Trigonal Sn4WSe10 from first principles

Sn4WSe10 was derived from Nb4WSe10 (R3m; itself a constructed crystal) by replacing Nb by Sn.

How was it computed?
We optimised the atoms and lattice with plane-wave r2SCAN+rVV10 in our DFT code, keeping the symmetry. We then ran BEEF-vdW (VASP) on the result. For comparison we relaxed it with rVV10 (our DFT code).

Computing times, on virtual CPUs of a shared AMD EPYC server
Method | k-points | One run
r2SCAN+rVV10 (our DFT code) | 11×11×11 | 4.4 min on 8 CPUs
r2SCAN+rVV10 (VASP) | 11×11×11 | not given
rVV10 (our DFT code) | 11×11×11 | 5.6 min on 4 CPUs
BEEF-vdW (VASP) | 11×11×11 | not given
One run is the wall time to compute the 15-atom cell from scratch, at fixed geometry with those k-points, plus any analysis of its bands, orbitals and charges, which differs between methods.

A machine-learned potential finds that this structure, once disturbed, distorts and gains at least 141 meV per atom. BEEF-vdW is a GGA with nonlocal correlation for dispersion forces, fitted with surface chemistry in mind. The density of states is a broadened average over interpolated bands, and can be 20% or more from the value at the Fermi level itself.

Where are the atoms?
data_Sn4WSe10
_symmetry_space_group_name_H-M 'R3m'
_symmetry_Int_Tables_number 160
_cell_length_a 3.67
_cell_length_b 3.67
_cell_length_c 94.17
_cell_angle_alpha 90
_cell_angle_beta 90
_cell_angle_gamma 120
loop_
_atom_site_label
_atom_site_fract_x
_atom_site_fract_y
_atom_site_fract_z
Se1 0 0 0.9547
Se2 0 0 0.9182
Se3 0 0 0.7531
Se4 0 0 0.7202
Se5 0 0 0.554
Se6 0 0 0.5175
Se7 0 0 0.3541
Se8 0 0 0.3176
Se9 0 0 0.1549
Se10 0 0 0.1184
Sn1 0 0 0.0025
Sn2 0 0 0.8033
Sn3 0 0 0.6031
Sn4 0 0 0.2025
W1 0 0 0.4033

What does the calculation predict?
Property | r2SCAN+rVV10 | rVV10 | BEEF-vdW
Formation energy (eV/atom) | −0.185 | −0.092 | n/a
Volume per atom (Å³) | 24.40 | 25.11 | n/a
Density of states within 0.4 eV of E_F (states/eV per atom) | 0.21 | 0.43 | 0.30

It has no band gap in r2SCAN+rVV10, and the states at the Fermi level are mainly Se p.